Relaxed structures from a DFT study of Ge on Si's site at the 90° Shockley partial in Si (Fd-3m)

They can include metastable forms and reference structures, such as a clean host or a free molecule. Learned potentials proposed many of the starting structures, and made any amorphous part.

The defect in the dipole's cell (GeSi575), relaxed in r2SCAN:
576
Lattice="18.8602 -18.9094 0.0129 21.0645 18.9094 -0.0214 0 0 15.3992" pbc="T T T"
Si 19.64 -16.149 0.018
Si 21.828 -15.348 0.019
Si 15.072 -12.996 0.015
Si 21.738 -12.991 0.014
Si 17.293 -12.201 0.017
Si 23.923 -12.162 0.012
Si 10.549 -9.864 0.017
Si 17.262 -9.836 0.013
Si 23.899 -9.82 0.008
Si 19.488 -9.052 0.011
Si 19.52 -6.691 0.011
Si 26.127 -6.7 0.001
Si 8.259 -5.884 0.01
Si 15.07 -5.896 0.005
Si 21.747 -5.902 0.008
Si 28.339 -5.932 0.022
Si 28.384 -3.586 0.037
Si 15.168 -3.53 0.004
Si 21.85 -3.542 0.01
Si 3.68 -2.757 0.02
Si 17.442 -2.756 0.004
Si 24.083 -2.752 0.003
Si 17.739 -0.406 0.013
Si 1.081 0.397 0.03
Si 19.978 0.398 -0.006
Si 20.26 2.748 0.006
Si 34.016 2.706 0.015
Si 7.34 2.79 0.001
Si 13.745 2.894 0.016
Si 29.333 3.433 0.047
Si 22.51 3.544 0.006
Si 36.225 3.549 0.005
Si 15.954 3.605 0.007
Si 29.362 5.83 0.022
Si 16.016 5.94 0.009
Si 22.617 5.903 0.004
Si 31.61 6.644 -0.001
Si 18.226 6.711 0.003
Si 24.862 6.678 0.007
Si 24.892 9.046 0.003
Si 11.645 9.057 -0.007
Si 18.248 9.057 0.005
Si 13.849 9.825 0.026
Si 20.456 9.849 -0.001
Si 27.128 9.828 0.014
Si 20.421 12.205 -0.003
Si 27.103 12.204 0.001
Si 16.021 12.941 -0.011
Si 22.63 12.995 -0.005
Si 22.536 15.354 -0.007
Si 18.107 16.134 -0.009
Si 3.348 -0.398 0.081
Si 7.63 0.427 0.071
Si 13.826 12.158 0.058
Si 30.598 -2.853 0.158
Si 13.349 0.612 0.263
Si 31.136 -0.609 0.662
Si 11.136 0.615 1.254
Si 33.34 -0.605 1.662
Si 11.719 -3.424 1.806
Si 10.579 2.866 1.76
Si 16.324 -16.146 1.942
Si 18.525 -15.344 1.944
Si 18.423 -12.988 1.939
Si 25.024 -12.96 1.923
Si 13.897 -12.255 1.938
Si 20.631 -12.197 1.937
Si 13.893 -9.862 1.93
Si 20.598 -9.841 1.933
Si 27.187 -9.82 1.907
Si 16.133 -9.062 1.939
Si 29.405 -9.096 1.926
Si 9.431 -9.041 1.943
Si 22.806 -9.042 1.934
Si 29.401 -6.776 1.932
Si 16.167 -6.686 1.941
Si 22.835 -6.692 1.932
Si 9.435 -6.637 1.93
Si 18.414 -5.907 1.937
Si 25.05 -5.909 1.926
Si 11.687 -5.823 1.869
Si 25.14 -3.557 1.928
Si 4.834 -3.535 1.949
Si 18.517 -3.543 1.941
Si 33.749 -2.895 1.929
Si 20.767 -2.751 1.931
Si 14.057 -2.701 1.908
Si 21.046 -0.399 1.913
Si 27.612 -0.427 1.884
Si 23.319 0.391 1.863
Si 37.709 0.403 1.915
Si 23.621 2.741 1.919
Si 4.075 2.76 1.934
Si 16.967 2.756 1.937
Si 32.733 3.386 1.931
Si 19.194 3.547 1.933
Si 25.914 3.493 1.917
Si 6.227 3.607 1.905
Si 12.713 3.728 1.922
Si 32.721 5.801 1.921
Si 19.297 5.902 1.929
Si 25.988 5.869 1.922
Si 12.736 6.035 1.932
Si 14.95 6.739 1.935
Si 21.521 6.698 1.928
Si 8.342 6.767 1.862
Si 28.267 9.029 1.938
Si 14.954 9.066 1.946
Si 21.555 9.058 1.927
Si 17.153 9.848 1.93
Si 23.78 9.847 1.926
Si 17.117 12.191 1.928
Si 23.755 12.211 1.924
Si 19.309 12.989 1.923
Si 25.979 13.008 1.927
Si 19.212 15.339 1.916
Si 21.397 16.143 1.917
Si 21.081 18.502 1.927
Si 31.593 -6.011 2.021
Si 27.357 -2.785 1.96
Si 7.057 -2.706 1.956
Si 14.53 -0.373 2.009
Si 4.479 0.414 2.001
Si 16.748 0.401 1.96
Si 30.384 2.647 2.032
Si 28.25 6.63 1.961
Si 31.575 -3.686 2.09
Si 6.792 -0.34 2.107
Si 29.809 0.34 2.323
Si 11.234 -0.342 3.462
Si 34.251 0.337 3.679
Si 9.468 3.683 3.695
Si 26.09 -9.07 3.839
Si 12.776 -9.031 3.847
Si 26.093 -6.742 3.85
Si 12.792 -6.632 3.825
Si 24.075 -2.759 3.848
Si 10.659 -2.649 3.754
Si 24.295 -0.404 3.824
Si 36.565 -0.417 3.785
Si 1.103 0.405 3.846
Si 26.512 0.371 3.775
Si 33.986 2.703 3.829
Si 13.686 2.781 3.827
Si 22.523 3.541 3.844
Si 36.21 3.532 3.836
Si 22.628 5.905 3.847
Si 9.45 6.007 3.764
Si 24.875 6.685 3.844
Si 24.91 9.061 3.845
Si 20.413 12.194 3.848
Si 27.146 12.252 3.847
Si 22.62 12.985 3.846
Si 22.519 15.342 3.841
Si 18.108 16.146 3.839
Si 19.647 -16.146 3.869
Si 21.833 -15.342 3.87
Si 15.064 -13.011 3.858
Si 21.734 -12.992 3.862
Si 17.288 -12.214 3.861
Si 23.927 -12.194 3.857
Si 10.547 -9.871 3.863
Si 23.89 -9.851 3.855
Si 17.263 -9.849 3.859
Si 19.488 -9.06 3.858
Si 19.521 -6.701 3.856
Si 28.308 -6.041 3.854
Si 15.054 -5.87 3.864
Si 21.745 -5.905 3.855
Si 8.322 -5.804 3.864
Si 28.331 -3.733 3.863
Si 34.817 -3.611 3.88
Si 15.127 -3.493 3.869
Si 21.848 -3.55 3.851
Si 8.31 -3.389 3.854
Si 3.655 -2.767 3.865
Si 17.42 -2.742 3.866
Si 3.335 -0.406 3.871
Si 17.723 -0.393 3.921
Si 13.431 0.424 3.901
Si 19.995 0.397 3.871
Si 20.272 2.749 3.854
Si 26.985 2.7 3.877
Si 7.295 2.892 3.857
Si 15.902 3.554 3.857
Si 29.356 5.821 3.916
Si 15.993 5.906 3.859
Si 31.608 6.634 3.855
Si 18.209 6.688 3.853
Si 11.643 6.772 3.852
Si 18.237 9.039 3.851
Si 11.638 9.092 3.859
Si 13.856 9.816 3.878
Si 20.445 9.838 3.852
Si 27.15 9.86 3.855
Si 13.841 12.139 3.91
Si 16.019 12.956 3.862
Si 30.465 -2.87 4.026
Si 29.323 3.422 3.98
Si 7.704 0.602 4.123
Si 29.907 -0.619 4.531
Si 9.907 0.607 5.123
Si 27.693 -0.614 5.521
Si 10.446 2.85 5.628
Si 11.71 -3.434 5.739
Si 33.413 -0.431 5.714
Si 37.696 0.395 5.704
Si 8.357 6.747 5.714
Si 21.102 18.51 5.743
Si 16.299 -16.155 5.787
Si 18.507 -15.357 5.792
Si 18.413 -12.998 5.79
Si 25.023 -12.945 5.796
Si 13.94 -12.207 5.783
Si 20.622 -12.208 5.788
Si 20.587 -9.852 5.786
Si 13.915 -9.831 5.77
Si 27.194 -9.829 5.759
Si 22.795 -9.06 5.78
Si 29.4 -9.066 5.794
Si 9.429 -9.047 5.79
Si 16.15 -9.048 5.781
Si 16.18 -6.681 5.778
Si 22.817 -6.714 5.781
Si 29.397 -6.743 5.802
Si 9.434 -6.646 5.786
Si 31.601 -6.001 5.844
Si 18.425 -5.906 5.78
Si 25.027 -5.944 5.775
Si 11.681 -5.832 5.763
Si 4.818 -3.552 5.781
Si 25.088 -3.608 5.777
Si 18.53 -3.547 5.778
Si 27.298 -2.897 5.764
Si 20.779 -2.751 5.777
Si 33.704 -2.793 5.784
Si 7.027 -2.709 5.771
Si 14.018 -2.696 5.818
Si 21.064 -0.401 5.789
Si 4.318 0.407 5.822
Si 16.59 0.407 5.845
Si 23.302 0.404 5.771
Si 16.955 2.749 5.784
Si 4.079 2.772 5.783
Si 23.6 2.754 5.78
Si 19.19 3.539 5.776
Si 25.873 3.53 5.779
Si 32.858 3.507 5.787
Si 6.236 3.63 5.8
Si 12.659 3.582 5.753
Si 12.704 5.927 5.761
Si 19.295 5.899 5.777
Si 25.972 5.896 5.779
Si 32.784 5.881 5.775
Si 14.916 6.695 5.784
Si 21.523 6.689 5.774
Si 28.228 6.665 5.81
Si 14.937 9.035 5.799
Si 21.555 9.049 5.774
Si 28.258 9.05 5.787
Si 17.144 9.816 5.776
Si 23.78 9.834 5.773
Si 17.12 12.158 5.773
Si 23.75 12.199 5.769
Si 19.305 12.988 5.771
Si 25.971 12.993 5.77
Si 19.216 15.345 5.765
Si 21.404 16.147 5.767
Si 31.579 -3.678 5.898
Si 6.527 -0.374 5.883
Si 14.266 -0.335 5.947
Si 30.635 2.679 5.889
Si 31.229 0.371 6.176
Si 9.814 -0.374 7.309
Si 26.774 0.336 7.535
Si 10.408 -2.682 7.596
Si 24.452 -0.41 7.638
Si 34.517 0.371 7.602
Si 9.465 3.674 7.587
Si 9.442 5.997 7.641
Si 19.64 -16.149 7.718
Si 21.828 -15.348 7.719
Si 15.072 -12.996 7.714
Si 21.738 -12.991 7.713
Si 17.293 -12.202 7.716
Si 23.923 -12.162 7.712
Si 10.549 -9.865 7.716
Si 17.262 -9.837 7.712
Si 23.899 -9.82 7.708
Si 12.785 -9.052 7.697
Si 19.488 -9.052 7.711
Si 26.107 -9.039 7.685
Si 12.814 -6.667 7.675
Si 19.519 -6.691 7.711
Si 26.127 -6.7 7.699
Si 8.259 -5.884 7.71
Si 15.07 -5.896 7.705
Si 21.747 -5.902 7.707
Si 28.339 -5.932 7.723
Si 28.384 -3.586 7.722
Si 34.811 -3.633 7.683
Si 8.185 -3.51 7.698
Si 15.168 -3.53 7.704
Si 21.849 -3.542 7.706
Si 3.679 -2.757 7.72
Si 17.442 -2.756 7.704
Si 24.082 -2.752 7.696
Si 17.739 -0.406 7.713
Si 36.726 -0.41 7.663
Si 1.081 0.397 7.729
Si 19.978 0.398 7.694
Si 20.26 2.748 7.706
Si 27.024 2.696 7.664
Si 34.016 2.706 7.714
Si 7.34 2.79 7.701
Si 13.745 2.894 7.716
Si 29.333 3.433 7.745
Si 22.51 3.544 7.705
Si 36.225 3.549 7.704
Si 15.954 3.605 7.706
Si 29.362 5.83 7.721
Si 16.016 5.94 7.709
Si 22.617 5.903 7.704
Si 31.609 6.643 7.699
Si 11.647 6.737 7.681
Si 18.226 6.711 7.703
Si 24.862 6.678 7.707
Si 24.892 9.045 7.703
Si 11.645 9.057 7.688
Si 18.248 9.057 7.705
Si 13.849 9.826 7.725
Si 20.456 9.849 7.699
Si 27.128 9.828 7.714
Si 20.421 12.205 7.696
Si 27.103 12.204 7.701
Si 16.02 12.941 7.689
Si 22.63 12.995 7.695
Si 22.536 15.354 7.693
Si 18.106 16.134 7.688
Si 3.347 -0.398 7.78
Si 7.63 0.427 7.771
Si 13.826 12.159 7.759
Si 30.598 -2.853 7.858
Si 13.349 0.612 7.962
Si 31.136 -0.609 8.361
Si 11.136 0.616 8.954
Si 33.34 -0.606 9.362
Si 11.72 -3.424 9.505
Si 10.579 2.867 9.459
Si 16.324 -16.146 9.642
Si 18.525 -15.345 9.644
Si 18.423 -12.988 9.638
Si 25.024 -12.96 9.622
Si 13.897 -12.255 9.638
Si 20.63 -12.198 9.636
Si 13.893 -9.862 9.63
Si 20.598 -9.842 9.633
Si 27.187 -9.821 9.606
Si 16.133 -9.062 9.639
Si 29.407 -9.103 9.623
Si 9.431 -9.041 9.643
Si 22.806 -9.042 9.634
Si 29.404 -6.785 9.628
Si 16.167 -6.686 9.641
Si 22.835 -6.692 9.631
Si 9.435 -6.637 9.63
Si 18.414 -5.907 9.637
Si 25.051 -5.909 9.625
Si 11.687 -5.824 9.569
Si 25.133 -3.556 9.622
Si 4.833 -3.535 9.649
Si 18.518 -3.543 9.64
Si 33.753 -2.896 9.626
Si 20.77 -2.751 9.629
Si 27.342 -2.773 9.629
Si 14.057 -2.701 9.608
Si 21.047 -0.399 9.613
Si 27.61 -0.421 9.58
Si 23.319 0.39 9.563
Si 37.709 0.403 9.615
Si 23.621 2.74 9.618
Si 4.075 2.76 9.634
Si 16.967 2.756 9.636
Si 32.733 3.386 9.63
Si 19.194 3.547 9.633
Si 25.915 3.49 9.615
Si 6.226 3.607 9.605
Si 12.713 3.729 9.621
Si 32.721 5.801 9.621
Si 19.297 5.902 9.629
Si 25.988 5.867 9.621
Si 12.736 6.036 9.63
Si 14.95 6.739 9.634
Si 21.521 6.698 9.628
Si 8.342 6.766 9.561
Si 28.267 9.029 9.638
Si 14.954 9.066 9.645
Si 21.555 9.058 9.627
Si 17.153 9.848 9.629
Si 23.78 9.846 9.626
Si 17.117 12.191 9.627
Si 23.755 12.211 9.623
Si 19.309 12.989 9.622
Si 25.978 13.008 9.626
Si 19.211 15.339 9.615
Si 21.396 16.143 9.616
Si 21.08 18.502 9.626
Si 31.593 -6.009 9.722
Si 7.057 -2.706 9.656
Si 14.53 -0.373 9.709
Si 4.479 0.413 9.7
Si 16.748 0.401 9.661
Si 30.383 2.647 9.73
Si 28.251 6.629 9.66
Si 31.58 -3.683 9.789
Si 6.792 -0.34 9.806
Si 29.808 0.34 10.022
Si 11.234 -0.342 11.162
Si 34.251 0.336 11.379
Si 9.468 3.682 11.394
Si 26.086 -9.077 11.539
Si 12.776 -9.031 11.547
Si 26.087 -6.751 11.549
Si 12.792 -6.632 11.524
Si 24.076 -2.758 11.547
Si 10.659 -2.649 11.453
Si 24.295 -0.403 11.524
Si 36.565 -0.417 11.484
Si 1.102 0.404 11.546
Si 26.513 0.37 11.476
Si 33.986 2.703 11.528
Si 13.686 2.782 11.527
Si 22.524 3.54 11.544
Si 36.21 3.532 11.536
Si 22.629 5.904 11.547
Si 9.45 6.007 11.464
Si 24.876 6.683 11.543
Si 24.91 9.059 11.545
Si 20.413 12.194 11.548
Si 27.146 12.252 11.546
Si 22.62 12.985 11.546
Si 22.519 15.342 11.541
Si 18.108 16.146 11.538
Si 19.646 -16.147 11.569
Si 21.832 -15.344 11.57
Si 15.064 -13.011 11.558
Si 21.733 -12.994 11.562
Si 17.288 -12.214 11.561
Si 23.925 -12.198 11.557
Si 10.547 -9.871 11.563
Si 23.887 -9.856 11.555
Si 17.263 -9.849 11.559
Si 19.488 -9.061 11.558
Si 19.522 -6.7 11.556
Si 28.308 -6.081 11.554
Si 15.054 -5.87 11.563
Si 21.746 -5.905 11.555
Si 8.322 -5.804 11.564
Ge 28.327 -3.742 11.559
Si 34.817 -3.61 11.58
Si 15.128 -3.493 11.569
Si 21.849 -3.55 11.551
Si 8.31 -3.389 11.554
Si 3.655 -2.767 11.564
Si 17.421 -2.743 11.566
Si 3.334 -0.406 11.57
Si 17.724 -0.393 11.621
Si 13.431 0.425 11.6
Si 19.996 0.397 11.571
Si 20.273 2.748 11.554
Si 26.986 2.698 11.577
Si 7.295 2.892 11.556
Si 15.902 3.554 11.557
Si 29.356 5.821 11.616
Si 15.993 5.906 11.559
Si 31.608 6.634 11.554
Si 18.208 6.688 11.552
Si 11.643 6.771 11.551
Si 18.237 9.039 11.55
Si 11.639 9.091 11.558
Si 13.856 9.816 11.578
Si 20.445 9.838 11.551
Si 27.15 9.86 11.555
Si 13.841 12.139 11.61
Si 16.019 12.956 11.562
Si 30.491 -2.855 11.727
Si 29.324 3.421 11.679
Si 7.703 0.602 11.823
Si 29.911 -0.615 12.231
Si 9.907 0.607 12.823
Si 27.695 -0.61 13.226
Si 10.445 2.85 13.327
Si 11.71 -3.434 13.438
Si 33.415 -0.43 13.415
Si 37.696 0.395 13.404
Si 8.356 6.746 13.414
Si 21.102 18.509 13.443
Si 16.299 -16.155 13.486
Si 18.507 -15.357 13.492
Si 18.413 -12.998 13.489
Si 25.023 -12.946 13.496
Si 13.941 -12.206 13.483
Si 20.622 -12.208 13.488
Si 20.587 -9.852 13.486
Si 13.915 -9.83 13.47
Si 27.194 -9.831 13.46
Si 22.795 -9.061 13.479
Si 29.402 -9.073 13.497
Si 9.429 -9.048 13.489
Si 16.151 -9.048 13.481
Si 29.4 -6.752 13.506
Si 16.181 -6.681 13.477
Si 22.817 -6.714 13.481
Si 9.434 -6.646 13.485
Si 31.602 -6.001 13.543
Si 18.426 -5.905 13.48
Si 25.028 -5.944 13.475
Si 11.681 -5.832 13.463
Si 4.818 -3.552 13.48
Si 25.084 -3.607 13.48
Si 18.532 -3.547 13.478
Si 27.286 -2.883 13.492
Si 20.782 -2.751 13.478
Si 33.708 -2.793 13.487
Si 7.027 -2.709 13.47
Si 14.018 -2.696 13.517
Si 21.065 -0.401 13.49
Si 4.318 0.407 13.522
Si 16.59 0.407 13.544
Si 23.304 0.404 13.472
Si 16.955 2.75 13.484
Si 4.079 2.772 13.482
Si 23.6 2.753 13.48
Si 19.19 3.539 13.476
Si 25.874 3.528 13.481
Si 32.859 3.508 13.486
Si 6.236 3.629 13.5
Si 12.659 3.582 13.454
Si 12.704 5.927 13.462
Si 19.295 5.899 13.476
Si 25.973 5.894 13.479
Si 32.785 5.881 13.475
Si 14.916 6.695 13.484
Si 21.523 6.688 13.473
Si 28.229 6.664 13.509
Si 14.937 9.035 13.499
Si 21.555 9.049 13.473
Si 28.258 9.05 13.487
Si 17.144 9.816 13.476
Si 23.78 9.834 13.472
Si 17.12 12.158 13.473
Si 23.75 12.199 13.468
Si 19.305 12.988 13.471
Si 25.971 12.993 13.47
Si 19.215 15.345 13.466
Si 21.403 16.146 13.467
Si 31.584 -3.678 13.601
Si 6.526 -0.375 13.583
Si 14.267 -0.334 13.646
Si 30.636 2.681 13.589
Si 31.231 0.374 13.877
Si 9.814 -0.374 15.009
Si 26.776 0.336 15.24
Si 10.408 -2.682 15.296
Si 24.453 -0.409 15.339
Si 34.518 0.372 15.302
Si 9.465 3.674 15.287
Si 9.442 5.997 15.341
Si 12.785 -9.052 15.397
Si 26.106 -9.039 15.385
Si 12.814 -6.667 15.374
Si 34.811 -3.633 15.386
Si 8.185 -3.51 15.398
Si 36.726 -0.41 15.363
Si 27.024 2.696 15.368
Si 11.647 6.736 15.384
